Relaxed point defects in Cu2ZnIn2S5 (Cm)

Each is one defect in a periodic cell, named by the atoms that it adds and removes. Nearby atoms may have rearranged, and its site needn't be the most stable one. Unless it was free, the lattice is the bulk crystal's, which may come from another functional.

P in place of one S atom (Cu10In10PS24Zn5, charge +1), loosely relaxed in r2SCAN:
50
Lattice="-1.4808 -7.8206 5.2722 -8.6525 1.9552 -5.2724 2.9616 -3.9103 -10.5444" pbc="T T T"
Cu -5.832 -1.821 -15.232
In -4.624 -3.986 -12.546
In -0.796 -3.906 -11.493
S -3.092 -3.952 -10.592
Cu -7.26 -5.461 -10.159
Cu -3.39 -5.91 -9.455
S 0.662 -3.94 -9.492
Cu -3.463 -1.978 -9.499
S -5.58 -5.902 -8.778
S -5.651 -1.936 -8.832
S -5.545 -9.825 -8.651
Zn 0.381 -5.936 -8.298
S -1.885 -9.812 -7.766
S -1.913 -1.974 -7.782
S -1.894 -5.891 -7.698
In -6.063 0.099 -7.495
In -6.057 -3.895 -7.358
In -6.123 -7.83 -7.296
S 1.718 -5.874 -6.446
In -2.259 -7.87 -6.248
In -2.216 -3.895 -6.219
S -4.545 -7.849 -5.366
S -4.531 -3.862 -5.392
S -4.661 0.013 -5.421
Cu -8.637 -5.844 -5.323
Cu 1.451 -3.916 -5.267
Cu -8.716 -2.447 -4.881
S -0.716 -7.833 -4.317
Cu -4.79 -5.851 -4.307
S -0.654 -3.852 -4.299
Cu -4.873 -1.936 -4.211
S -6.982 -5.853 -3.717
S -7.059 -2.004 -3.477
Zn -1.104 -1.801 -3.242
Zn -1.07 -5.835 -3.091
Zn -1.082 -9.758 -3.015
S -3.358 -5.818 -2.516
S -3.342 -1.934 -2.468
In -7.555 -4.044 -2.102
S 0.284 -1.073 -1.461
S 0.243 -9.785 -1.166
S 0.283 -5.849 -1.242
In -3.869 -7.808 -1.106
In -3.72 -3.909 -0.96
S -6.024 -3.922 -0.103
S -2.199 -7.797 0.661
Cu -6.377 -5.864 1.043
S -2.168 -3.959 0.978
Zn -2.548 -6.01 2.119
P -1.219 -6.648 3.92

P in place of one S atom (Cu20In20PS49Zn10, charge -1), relaxed in r2SCAN:
100
Lattice="-11.6141 1.9552 5.272 -2.9616 -7.8206 10.5444 7.1717 5.8655 10.5446" pbc="T T T"
Cu -0.002 -0.003 0.011
S -1.226 -1.981 4.089
S -1.226 1.978 4.086
In -5.203 -0.01 4.293
S -7.505 -0.011 5.153
Cu -1.477 0 5.243
S 2.581 1.977 5.17
S -3.616 -0.001 6.187
Cu -7.865 1.949 6.346
P -10.029 1.951 6.855
S 0.071 -0.011 6.98
Zn -4.004 -1.947 7.457
Zn -3.995 1.951 7.46
S -6.321 -1.955 8.073
S -6.295 1.948 8.065
S 3.806 3.919 8.069
In -0.426 -1.961 8.438
In -10.553 0.106 8.373
In -0.416 1.942 8.433
S -2.736 -5.857 9.328
S -2.71 -1.955 9.349
S -2.694 1.955 9.351
In -6.709 -3.906 9.584
In -6.745 0.007 9.581
In 3.436 1.959 9.581
In -6.747 3.892 9.572
S -9.024 -3.922 10.435
S 1.116 -1.957 10.428
S -9.035 -0.024 10.443
S 1.118 1.956 10.427
Cu -2.966 -3.914 10.544
Cu -2.962 -0.002 10.54
Cu -2.97 3.906 10.542
S -5.11 0 11.445
S -5.121 3.892 11.44
S -5.111 -3.908 11.462
S 5.018 5.863 11.456
Cu -9.357 -1.968 11.61
Cu 0.782 -0.001 11.598
Cu -9.343 1.955 11.584
Cu 0.772 3.909 11.602
S -1.424 -3.901 12.275
S -11.553 -1.972 12.272
S -1.415 0.006 12.269
S -1.423 3.916 12.272
Zn -5.461 -5.869 12.74
Zn -5.48 -1.945 12.721
Zn -5.484 1.947 12.724
Zn 4.674 3.911 12.74
Zn -5.495 5.846 12.702
S -7.792 -5.869 13.331
S -7.791 -1.948 13.334
S 2.327 -0.004 13.339
S -7.803 1.96 13.339
S 2.343 3.904 13.315
In -1.898 -5.98 13.648
In -1.911 -1.968 13.713
In -1.912 1.958 13.719
In -1.913 5.869 13.746
In -12.046 -3.915 13.751
S -4.197 -1.942 14.622
S -4.198 1.955 14.62
S -4.218 5.856 14.593
In -8.163 -3.907 14.84
In 1.937 -1.964 14.847
In -8.186 0.002 14.848
In 1.944 1.965 14.84
S -10.464 -3.906 15.7
S -0.371 -1.943 15.705
S -0.367 1.959 15.7
Cu -4.45 -3.899 15.808
Cu -4.458 0.006 15.815
Cu 5.683 1.943 15.82
Cu -4.439 3.913 15.812
S -6.587 -3.908 16.743
S -6.599 -0.001 16.741
S 3.532 1.963 16.726
S -6.584 3.905 16.734
Cu -0.702 -3.898 16.875
Cu -10.846 -1.96 16.879
Cu -0.707 0.008 16.877
Cu -0.707 3.911 16.882
S -2.899 -3.909 17.533
S -2.905 -0.006 17.539
S -2.901 3.893 17.547
Zn -6.971 -1.96 18.008
Zn 3.162 0.01 17.981
Zn -6.97 1.96 18.007
S -9.288 -1.962 18.612
S 0.843 0.003 18.613
In -3.4 -1.961 18.988
In -3.393 1.963 18.989
S -5.681 -1.958 19.901
S -5.678 1.944 19.901
In 0.452 -1.951 20.134
S -1.867 -1.956 20.974
Cu -5.931 -0.006 21.093
S -8.081 -0.004 22.001
Cu -2.189 -0.007 22.157
S -4.386 0 22.826

P in place of one S atom (Cu20In20PS49Zn10, atomic moments summing to 0.9 μB), loosely relaxed in r2SCAN:
100
Lattice="-11.6141 1.9552 5.272 -2.9616 -7.8206 10.5444 7.1717 5.8655 10.5446" pbc="T T T"
S -1.228 -1.982 4.093
S -1.237 1.975 4.09
In -5.193 -0.011 4.295
S -7.495 -0.016 5.159
Cu -1.482 -0.004 5.244
S 2.566 1.974 5.158
S -3.619 0.005 6.197
Cu -7.878 1.947 6.344
P -10.038 1.943 6.859
S 0.064 -0.007 6.984
Zn -4.016 -1.942 7.463
Zn -4.011 1.96 7.459
S -6.33 -1.953 8.078
S -6.313 1.956 8.069
S 3.802 3.918 8.075
In -0.425 -1.957 8.446
In -10.547 0.093 8.387
In -0.423 1.94 8.444
S -2.745 -5.849 9.322
S -2.714 -1.954 9.353
S -2.71 1.958 9.353
In -6.715 -3.905 9.59
In -6.751 0.011 9.58
In 3.427 1.955 9.585
In -6.752 3.901 9.58
S -9.028 -3.92 10.445
S 1.111 -1.956 10.434
S -9.041 -0.02 10.447
S 1.109 1.954 10.434
Cu -2.965 -3.916 10.547
Cu -2.969 0 10.54
Cu -2.982 3.905 10.548
S -5.116 0.006 11.447
S -5.114 -3.903 11.47
S -5.129 3.907 11.456
S 5.016 5.866 11.462
Cu -9.363 -1.962 11.612
Cu 0.773 -0.002 11.606
Cu -9.351 1.96 11.58
Cu 0.766 3.905 11.61
S -1.424 -3.905 12.276
S -11.558 -1.969 12.278
S -1.425 -0.001 12.274
S -1.431 3.912 12.277
Zn -5.475 -5.863 12.739
Zn -5.488 -1.938 12.722
Zn -5.495 1.953 12.723
Zn 4.666 3.908 12.744
Zn -5.503 5.864 12.722
S -7.796 -5.867 13.336
S -7.798 -1.949 13.336
S 2.322 -0.005 13.348
S -7.812 1.961 13.335
S 2.344 3.901 13.32
In -1.914 -5.975 13.643
In -1.904 -1.972 13.722
In -1.909 1.952 13.729
In -12.045 -3.915 13.751
In -1.897 5.866 13.754
S -4.198 -1.949 14.623
S -4.204 1.946 14.622
S -4.208 5.852 14.619
In -8.171 -3.905 14.841
In -8.192 0.005 14.846
In 1.937 1.964 14.844
In 1.938 -1.965 14.856
S -10.475 -3.907 15.704
S -0.372 -1.948 15.715
S -0.373 1.954 15.711
Cu -4.453 -3.902 15.814
Cu -4.463 -0.003 15.819
Cu 5.679 1.941 15.824
Cu -4.436 3.9 15.818
S -6.595 -3.902 16.746
S -6.606 -0.001 16.743
S 3.525 1.971 16.73
S -6.588 3.904 16.738
Cu -0.704 -3.907 16.878
Cu -10.847 -1.959 16.88
Cu -0.713 0.002 16.885
Cu -0.714 3.908 16.886
S -2.902 -3.915 17.539
S -2.912 -0.011 17.546
S -2.908 3.884 17.555
Zn -6.983 -1.954 18.012
Zn 3.141 0.019 17.981
Zn -6.979 1.959 18.008
S -9.294 -1.959 18.617
S 0.836 0 18.621
In -3.4 -1.967 18.997
In -3.392 1.956 19.002
S -5.685 -1.959 19.905
S -5.686 1.943 19.905
In 0.447 -1.953 20.14
S -1.87 -1.959 20.985
Cu -5.935 -0.009 21.097
S -8.083 0.005 22.016
Cu -2.192 -0.006 22.161
S -4.389 -0.004 22.83
Cu -7.402 0.007 26.34

As in place of one S atom (AsCu10In10S24Zn5, charge +1), loosely relaxed in r2SCAN:
50
Lattice="-1.4808 -7.8206 5.2722 -8.6525 1.9552 -5.2724 2.9616 -3.9103 -10.5444" pbc="T T T"
Cu -5.818 -2.027 -15.263
In -4.612 -4.001 -12.551
In -0.808 -3.899 -11.507
S -3.096 -3.945 -10.584
Cu -7.241 -5.67 -10.273
Cu -3.385 -5.915 -9.454
S 0.661 -3.934 -9.505
Cu -3.469 -1.97 -9.484
S -5.579 -5.921 -8.783
S -5.659 -1.925 -8.82
S -5.537 -9.834 -8.65
Zn 0.385 -5.936 -8.312
S -1.909 -9.8 -7.779
S -1.912 -1.964 -7.77
S -1.888 -5.886 -7.696
In -6.055 -3.903 -7.377
In -6.087 0.103 -7.449
In -6.125 -7.841 -7.292
S 1.722 -5.94 -6.45
In -2.277 -7.869 -6.249
In -2.218 -3.89 -6.215
S -4.558 -7.839 -5.355
S -4.538 -3.873 -5.406
S -4.632 0.013 -5.422
Cu 1.456 -3.964 -5.272
Cu -8.696 -2.405 -4.95
S -0.722 -7.839 -4.325
Cu -4.82 -5.842 -4.288
S -0.653 -3.84 -4.299
Cu -4.862 -1.942 -4.231
S -7.007 -5.848 -3.688
S -7.048 -1.978 -3.527
Zn -1.092 -1.795 -3.193
Zn -1.057 -5.824 -3.101
Zn -1.088 -9.757 -3.018
S -3.347 -5.822 -2.529
S -3.346 -1.921 -2.487
In -7.544 -3.995 -2.12
S 0.274 -1.137 -1.402
S 0.289 -5.881 -1.252
S 0.237 -9.816 -1.166
In -3.835 -7.794 -1.086
In -3.712 -3.9 -0.992
S -6.003 -3.914 -0.119
Cu 0.012 -7.824 -0.044
S -2.186 -7.773 0.713
S -2.151 -3.925 0.927
Cu -6.376 -5.857 1.012
Zn -2.563 -5.941 2.111
As -1.279 -6.263 4.123

As in place of one S atom (AsCu20In20S49Zn10, charge -1), relaxed in r2SCAN:
100
Lattice="-11.6141 1.9552 5.272 -2.9616 -7.8206 10.5444 7.1717 5.8655 10.5446" pbc="T T T"
S -1.237 -1.99 4.105
S -1.239 1.981 4.101
In -5.192 -0.016 4.29
S -7.492 -0.022 5.151
Cu -1.477 -0.004 5.249
S 2.588 1.98 5.192
S -3.613 -0.008 6.192
Cu -7.731 1.953 6.328
As -10.014 1.948 6.807
S 0.073 -0.014 6.984
Zn -4.006 -1.951 7.461
Zn -3.966 1.942 7.464
S -6.322 -1.958 8.078
S -6.261 1.942 8.08
S 3.81 3.919 8.076
In -0.425 -1.964 8.442
In -10.557 0.076 8.406
In -0.402 1.939 8.439
S -2.742 -5.848 9.319
S -2.709 -1.957 9.351
S -2.677 1.951 9.359
In -6.709 -3.908 9.591
In -6.744 0.003 9.588
In 3.444 1.958 9.587
In -6.75 3.889 9.571
S -9.023 -3.927 10.441
S 1.118 -1.958 10.43
S 1.127 1.955 10.432
Cu -2.964 -3.913 10.549
S -9.026 -0.032 10.465
Cu -2.958 -0.005 10.544
Cu -2.967 3.902 10.545
S -5.103 -0.003 11.449
S -5.12 3.88 11.435
S -5.107 -3.911 11.466
S 5.002 5.861 11.46
Cu -9.354 -1.977 11.622
Cu 0.785 -0.002 11.6
Cu -9.339 1.952 11.594
Cu 0.773 3.906 11.606
S -1.425 -3.889 12.282
S -11.552 -1.976 12.277
S -1.411 0.012 12.272
S -1.421 3.914 12.275
Zn -5.46 -5.869 12.745
Zn -5.473 -1.947 12.723
Zn -5.481 1.942 12.729
Zn 4.678 3.904 12.745
Zn -5.501 5.834 12.684
S -7.791 -5.871 13.334
S -7.781 -1.949 13.337
S 2.327 -0.006 13.342
S -7.799 1.958 13.346
S 2.349 3.898 13.312
In -1.904 -5.958 13.68
In -1.909 -1.956 13.718
In -1.912 1.96 13.724
In -1.911 5.866 13.75
In -12.044 -3.917 13.756
S -4.195 -1.943 14.626
S -4.197 1.95 14.625
S -4.225 5.831 14.576
In -8.146 -3.908 14.841
In 1.937 -1.965 14.848
In 1.941 1.964 14.841
In -8.183 -0.001 14.852
S -10.447 -3.893 15.695
S -0.369 -1.943 15.71
S -0.367 1.955 15.705
Cu -4.45 -3.894 15.818
Cu -4.46 0.002 15.821
Cu 5.678 1.933 15.831
Cu -4.435 3.905 15.821
S -6.599 -0.003 16.747
S 3.525 1.96 16.728
S -6.578 3.9 16.741
S -6.584 -3.91 16.754
Cu -0.699 -3.891 16.885
Cu -10.848 -1.958 16.884
Cu -0.707 0.006 16.882
Cu -0.708 3.907 16.887
S -2.897 -3.912 17.537
S -2.906 -0.017 17.542
S -2.9 3.875 17.556
Zn -6.973 -1.961 18.014
Zn 3.154 0.007 17.976
Zn -6.97 1.956 18.013
S -9.29 -1.964 18.615
S 0.84 0.001 18.618
In -3.406 -1.967 18.993
In -3.394 1.947 18.995
S -5.685 -1.961 19.907
S -5.679 1.939 19.908
In 0.442 -1.952 20.137
S -1.875 -1.959 20.979
Cu 4.117 -1.971 20.997
Cu -5.931 -0.01 21.101
S -8.082 -0.008 22.001
Cu -2.191 -0.01 22.163
S -4.386 -0.002 22.833

As in place of one S atom (AsCu20In20S49Zn10, atomic moments summing to 0.8 μB), relaxed in r2SCAN:
100
Lattice="-11.6141 1.9552 5.272 -2.9616 -7.8206 10.5444 7.1717 5.8655 10.5446" pbc="T T T"
S -1.234 -1.983 4.098
S -1.251 1.982 4.102
In -5.171 -0.017 4.286
S -7.478 -0.045 5.139
S 2.57 1.976 5.167
Cu -1.481 -0.004 5.25
S -3.616 0.005 6.199
Cu -7.728 1.943 6.263
As -10.013 1.946 6.803
S 0.068 -0.006 6.985
Zn -4.014 -1.943 7.462
Zn -4.006 1.958 7.462
S -6.327 -1.953 8.081
S -6.309 1.955 8.076
S 3.805 3.917 8.078
In -0.424 -1.954 8.448
In -10.552 0.058 8.409
In -0.422 1.943 8.444
S -2.736 -5.822 9.305
S -2.714 -1.949 9.351
S -2.708 1.959 9.354
In -6.714 -3.905 9.593
In -6.746 0.004 9.589
In 3.428 1.952 9.586
In -6.749 3.907 9.584
S -9.026 -3.921 10.447
S 1.115 -1.951 10.433
S 1.112 1.955 10.433
S -9.036 -0.019 10.457
Cu -2.967 0.002 10.54
Cu -2.982 3.906 10.545
Cu -2.963 -3.901 10.554
S -5.108 -3.903 11.467
S -5.111 0.005 11.45
S -5.126 3.907 11.459
S 5.013 5.866 11.461
Cu -9.359 -1.965 11.615
Cu 0.775 0.001 11.605
Cu -9.346 1.961 11.59
Cu 0.77 3.907 11.607
S -1.423 -3.885 12.283
S -11.556 -1.962 12.273
S -1.422 0.013 12.271
S -1.428 3.91 12.268
Zn -5.469 -5.857 12.739
Zn -5.481 -1.94 12.723
Zn -5.487 1.95 12.728
Zn 4.675 3.9 12.742
Zn -5.501 5.861 12.725
S -7.792 -5.867 13.333
S -7.789 -1.946 13.334
S 2.323 -0.004 13.345
S -7.804 1.96 13.339
S 2.351 3.898 13.311
In -1.93 -5.937 13.669
In -12.034 -3.907 13.738
In -1.907 -1.949 13.726
In -1.909 1.959 13.73
In -1.884 5.863 13.737
S -4.199 -1.946 14.627
S -4.201 1.944 14.626
S -4.192 5.826 14.616
In -8.148 -3.902 14.838
In 1.94 1.964 14.84
In 1.938 -1.961 14.855
In -8.187 0.003 14.851
S -10.459 -3.881 15.689
S -0.369 -1.947 15.716
S -0.368 1.953 15.708
Cu -4.456 -3.895 15.823
Cu -4.461 -0.003 15.823
Cu 5.676 1.939 15.827
Cu -4.44 3.886 15.828
S -6.602 0 16.747
S 3.524 1.971 16.728
S -6.587 3.901 16.737
S -6.594 -3.903 16.754
Cu -0.703 -3.903 16.882
Cu -10.847 -1.948 16.885
Cu -0.71 0.003 16.883
Cu -0.711 3.899 16.893
S -2.9 -3.912 17.541
S -2.906 -0.019 17.545
S -2.904 3.868 17.558
Zn -6.978 -1.954 18.014
Zn 3.139 0.019 17.966
Zn -6.977 1.957 18.012
S -9.292 -1.958 18.619
S 0.837 0.004 18.619
In -3.399 -1.968 18.998
In -3.394 1.94 19.003
S -5.684 -1.959 19.907
S -5.685 1.943 19.908
In 0.443 -1.95 20.131
Cu 4.126 -1.947 20.944
S -1.865 -1.958 20.986
Cu -5.935 -0.009 21.096
S -8.08 -0.001 22.014
Cu -2.189 -0.006 22.16
S -4.386 0 22.825

Ag in place of one In atom (AgCu10In9S25Zn5, charge -2), loosely relaxed in r2SCAN:
50
Lattice="-1.4808 -7.8206 5.2722 -8.6525 1.9552 -5.2724 2.9616 -3.9103 -10.5444" pbc="T T T"
In -4.628 -3.956 -12.616
In -0.755 -3.99 -11.561
S -3.072 -3.909 -10.645
S 0.793 -3.926 -9.612
Cu -3.427 -5.88 -9.479
Cu -3.411 -1.956 -9.477
S -5.647 -9.818 -8.808
S -5.633 -5.855 -8.813
S -5.619 -1.941 -8.821
Zn 0.471 -5.934 -8.359
S -1.873 -9.783 -7.743
S -1.875 -5.858 -7.731
S -1.877 -1.953 -7.726
In -6.117 -7.838 -7.395
In -6.136 -3.9 -7.37
In -6.108 0.036 -7.375
S 1.729 -9.803 -6.446
S 1.741 -5.852 -6.429
In -2.26 -7.84 -6.255
In -2.263 -3.91 -6.219
S -4.585 -7.828 -5.411
S -4.59 -3.902 -5.4
S -4.568 0.013 -5.409
Cu 1.48 -7.839 -5.276
Cu 1.469 -3.893 -5.261
S -0.668 -7.835 -4.368
S -0.668 -3.897 -4.342
Cu -4.912 -5.871 -4.223
Cu -4.888 -1.944 -4.209
S -7.116 -5.837 -3.563
S -7.085 -1.974 -3.537
Zn -1.057 -9.791 -3.099
Zn -1.113 -5.877 -3.078
Zn -1.103 -1.909 -3.078
S -3.359 -5.886 -2.545
S -3.343 -1.94 -2.524
In -7.549 -3.906 -1.999
S 0.251 -9.764 -1.204
S 0.239 -5.839 -1.204
S 0.263 -1.968 -1.21
In -3.725 -7.719 -1.002
Ag -3.737 -3.927 -0.947
S -6.091 -3.916 -0.067
Cu -0.013 -7.8 -0.015
Cu -0.021 -3.904 0.036
Cu -0.024 -0.03 0.007
S -2.145 -7.786 0.905
S -2.111 -3.899 0.961
Cu -6.4 -5.863 1.064
Zn -2.485 -5.792 2.17

Ag in place of one In atom (AgCu10In9S25Zn5), relaxed in r2SCAN:
50
Lattice="-1.4808 -7.8206 5.2722 -8.6525 1.9552 -5.2724 2.9616 -3.9103 -10.5444" pbc="T T T"
In -4.619 -3.955 -12.66
In -0.797 -3.903 -11.505
Cu -7.149 -5.914 -10.577
S -3.104 -3.886 -10.641
Cu 2.93 -3.915 -10.537
Cu -7.151 -1.956 -10.542
S 0.781 -3.902 -9.598
Cu -3.394 -5.867 -9.477
Cu -3.431 -1.934 -9.486
S -5.642 -9.756 -8.812
S -5.622 -5.845 -8.807
S -5.626 -1.951 -8.8
Zn 0.434 -5.886 -8.34
S -1.901 -9.766 -7.748
S -1.877 -5.841 -7.726
S -1.884 -1.939 -7.74
In -6.113 -7.804 -7.355
In -6.088 0.075 -7.409
In -6.111 -3.894 -7.339
S 1.673 -9.805 -6.418
S 1.738 -5.871 -6.444
In -2.263 -7.816 -6.23
In -2.266 -3.89 -6.215
S -4.576 -7.794 -5.369
S -4.572 -3.881 -5.357
S -4.576 0.043 -5.384
Cu -8.636 -5.86 -5.25
Cu -8.615 -1.919 -5.233
S -0.674 -7.798 -4.345
S -0.658 -3.912 -4.344
Cu -4.941 -5.853 -4.171
Cu -4.92 -1.892 -4.186
S -7.112 -5.854 -3.579
S -7.077 -1.927 -3.575
Zn -1.055 -9.752 -3.081
Zn -1.064 -5.857 -3.072
Zn -1.058 -1.966 -3.071
S -3.364 -5.839 -2.453
S -3.355 -1.955 -2.454
Ag -7.648 -3.84 -2.085
S 0.243 -9.773 -1.18
S 0.239 -5.844 -1.182
S 0.267 -1.941 -1.184
In -3.741 -7.802 -0.952
In -3.802 -3.9 -0.898
S -6.075 -3.88 -0.089
S -2.149 -7.83 0.93
S -2.13 -3.921 0.94
Cu -6.401 -5.806 1.067
Zn -2.514 -5.88 2.235

Ag in place of one In atom (AgCu10In9S25Zn5, charge +2), relaxed in r2SCAN:
50
Lattice="-1.4808 -7.8206 5.2722 -8.6525 1.9552 -5.2724 2.9616 -3.9103 -10.5444" pbc="T T T"
In -4.635 -3.967 -12.64
In -0.783 -3.918 -11.491
S -3.1 -3.92 -10.638
Cu -7.16 -1.925 -10.537
S 0.822 -3.852 -9.595
Cu -3.424 -5.919 -9.491
Cu -3.428 -1.957 -9.484
S -5.632 -9.777 -8.795
S -5.638 -5.858 -8.819
S -5.626 -1.948 -8.812
Zn 0.438 -5.851 -8.352
S -1.882 -5.853 -7.772
S -1.862 -9.782 -7.743
S -1.891 -1.948 -7.741
In -6.114 -3.897 -7.357
In -6.084 0.045 -7.388
In -6.108 -7.813 -7.346
S 1.731 -9.746 -6.427
S 1.722 -5.845 -6.433
In -2.252 -7.814 -6.249
In -2.274 -3.909 -6.232
S -4.557 -7.822 -5.377
S -4.586 -3.906 -5.364
Cu 1.476 -11.663 -5.269
Cu 1.445 -7.844 -5.289
Cu -8.627 -1.879 -5.252
S -4.59 0.01 -5.349
Cu -8.61 -5.805 -5.234
S -0.67 -3.897 -4.353
S -0.681 -7.78 -4.341
Cu -4.928 -5.884 -4.176
Cu -4.968 -1.93 -4.184
S -7.085 -5.861 -3.572
S -7.135 -1.965 -3.575
Zn -1.063 -9.717 -3.054
Zn -1.075 -5.83 -3.087
Zn -1.075 -1.949 -3.087
S -3.376 -5.869 -2.453
S -3.383 -1.967 -2.459
Ag -7.58 -3.9 -2.077
S 0.233 -5.818 -1.187
S 0.256 -1.901 -1.192
S 0.254 -9.732 -1.144
In -3.738 -7.826 -0.937
In -3.797 -3.922 -0.925
S -6.092 -3.946 -0.077
S -2.134 -7.805 0.941
S -2.131 -3.884 0.914
Cu -6.384 -5.84 1.109
Zn -2.492 -5.839 2.212

Ag in place of one In atom (AgCu10In9S25Zn5, charge -4), loosely relaxed in r2SCAN:
50
Lattice="-1.4808 -7.8206 5.2722 -8.6525 1.9552 -5.2724 2.9616 -3.9103 -10.5444" pbc="T T T"
In -4.668 -3.887 -12.67
In -0.74 -3.826 -11.583
S -3.102 -3.844 -10.75
Cu -7.153 -5.877 -10.521
Cu -7.174 -1.98 -10.515
Cu -3.446 -5.903 -9.775
S 0.88 -3.855 -9.683
Cu -3.366 -2.033 -9.336
S -5.618 -9.759 -8.845
S -5.564 -5.87 -8.807
S -5.609 -1.987 -8.772
Zn 0.511 -5.917 -8.53
S -1.744 -5.81 -8.29
S -1.898 -9.544 -7.615
S -1.893 -2.175 -7.567
In -6.113 -7.83 -7.348
In -6.11 -3.942 -7.315
In -6.076 0.005 -7.344
S 1.734 -9.747 -6.509
S 1.706 -5.859 -6.488
In -2.293 -7.285 -6.064
In -2.281 -4.474 -6.062
S -4.528 0.06 -5.388
S -4.684 -7.939 -5.344
S -4.673 -3.857 -5.319
Cu -8.574 -1.976 -5.27
S -0.579 -7.914 -4.241
Cu -4.936 -5.915 -4.247
S -0.582 -3.873 -4.22
Cu -4.833 -1.869 -4.179
S -7.147 -5.885 -3.567
S -7.051 -1.922 -3.536
Zn -1.057 -5.908 -3.07
Zn -1.078 -1.906 -3.051
Zn -1.121 -9.84 -3.046
S -3.341 -5.979 -2.556
S -3.319 -1.868 -2.46
In -7.578 -3.906 -2.095
S 0.243 -9.809 -1.173
S 0.264 -5.895 -1.168
S 0.301 -1.939 -1.178
In -3.691 -7.861 -1.042
Ag -3.687 -3.972 -1.007
S -6.089 -3.984 -0.213
Cu -0.062 -7.847 0.009
Cu -10.094 -5.821 -0.046
S -2.187 -7.765 0.936
S -2.024 -3.938 0.874
Cu -6.327 -5.809 1.145
Zn -2.599 -5.726 2.166

Ag in place of one In atom (AgCu10In9S25Zn5, charge -3, atomic moments summing to 0.6 μB), loosely relaxed in r2SCAN:
50
Lattice="-1.4808 -7.8206 5.2722 -8.6525 1.9552 -5.2724 2.9616 -3.9103 -10.5444" pbc="T T T"
In -4.649 -4.008 -12.745
In -0.797 -3.936 -11.523
S -3.128 -3.949 -10.722
Cu -7.174 -1.95 -10.531
Cu -3.494 -1.962 -9.667
S 0.804 -3.972 -9.64
Cu -3.38 -5.845 -9.39
S -5.638 -9.773 -8.815
S -5.632 -5.826 -8.827
S -5.623 -1.966 -8.795
Zn 0.365 -5.885 -8.322
S -1.819 -1.913 -8.105
S -1.905 -9.775 -7.73
S -1.898 -5.706 -7.615
In -6.143 -7.807 -7.419
In -6.12 0.072 -7.389
In -6.141 -3.906 -7.32
S 1.74 -5.832 -6.482
S 1.649 -9.767 -6.383
In -2.269 -7.771 -6.266
In -2.292 -3.547 -6.128
S -4.599 -7.781 -5.457
S -4.631 0.027 -5.368
Cu 1.487 -7.792 -5.296
S -4.648 -3.972 -5.335
Cu -8.654 -1.968 -5.236
S -0.663 -7.754 -4.389
S -0.619 -3.95 -4.26
Cu -4.933 -1.963 -4.227
Cu -4.911 -5.919 -4.111
S -7.111 -5.914 -3.584
S -7.107 -1.99 -3.567
Zn -1.002 -9.769 -3.212
Zn -1.022 -1.954 -3.072
Zn -1.114 -5.885 -3.029
S -3.353 -1.993 -2.472
S -3.39 -5.961 -2.364
Ag -7.646 -3.972 -2.039
S 0.216 -9.789 -1.254
S 0.219 -5.888 -1.163
S 0.252 -1.971 -1.177
In -3.766 -8.098 -0.906
In -3.822 -3.955 -0.905
Cu -0.008 -7.864 0.012
S -6.053 -3.86 -0.036
Cu -0.002 -0.009 -0.005
S -2.158 -3.909 0.942
S -2.122 -7.802 0.969
Cu -6.395 -5.82 1.055
Zn -2.483 -5.86 2.269

Ag in place of one In atom (AgCu10In9S25Zn5, charge -1, atomic moments summing to 0.9 μB), loosely relaxed in r2SCAN:
50
Lattice="-1.4808 -7.8206 5.2722 -8.6525 1.9552 -5.2724 2.9616 -3.9103 -10.5444" pbc="T T T"
In -4.639 -3.931 -12.614
In -0.765 -3.989 -11.558
S -3.083 -3.915 -10.651
Cu 2.936 -3.929 -10.537
S 0.792 -3.924 -9.616
Cu -3.441 -5.887 -9.476
Cu -3.417 -1.96 -9.476
S -5.644 -9.8 -8.819
S -5.642 -5.857 -8.815
S -5.626 -1.944 -8.827
Zn 0.445 -5.917 -8.36
S -1.876 -9.789 -7.743
S -1.888 -5.856 -7.733
S -1.881 -1.955 -7.735
In -6.118 -7.832 -7.38
In -6.133 -3.897 -7.374
In -6.123 0.022 -7.379
S 1.742 -9.796 -6.445
S 1.73 -5.858 -6.444
In -2.259 -7.84 -6.247
In -2.266 -3.903 -6.222
S -4.581 -7.829 -5.402
S -4.595 -3.903 -5.394
S -4.58 0.022 -5.411
Cu 1.48 -7.836 -5.277
Cu 1.47 -3.898 -5.27
S -0.666 -7.834 -4.365
S -0.668 -3.908 -4.351
Cu -4.905 -5.87 -4.21
Cu -4.906 -1.934 -4.21
S -7.117 -5.845 -3.557
S -7.109 -1.971 -3.541
Zn -1.059 -9.787 -3.097
Zn -1.109 -5.877 -3.088
Zn -1.114 -1.93 -3.104
S -3.356 -5.887 -2.531
S -3.364 -1.945 -2.53
In -7.543 -3.919 -2.002
S 0.252 -9.762 -1.202
S 0.241 -5.844 -1.203
S 0.235 -1.961 -1.216
In -3.729 -7.739 -1.002
Ag -3.711 -3.921 -0.954
S -6.056 -3.904 -0.064
Cu -0.011 -7.799 -0.009
Cu -0.046 -3.904 0.049
S -2.149 -7.793 0.909
S -2.125 -3.905 0.968
Cu -6.396 -5.84 1.061
Zn -2.497 -5.815 2.178
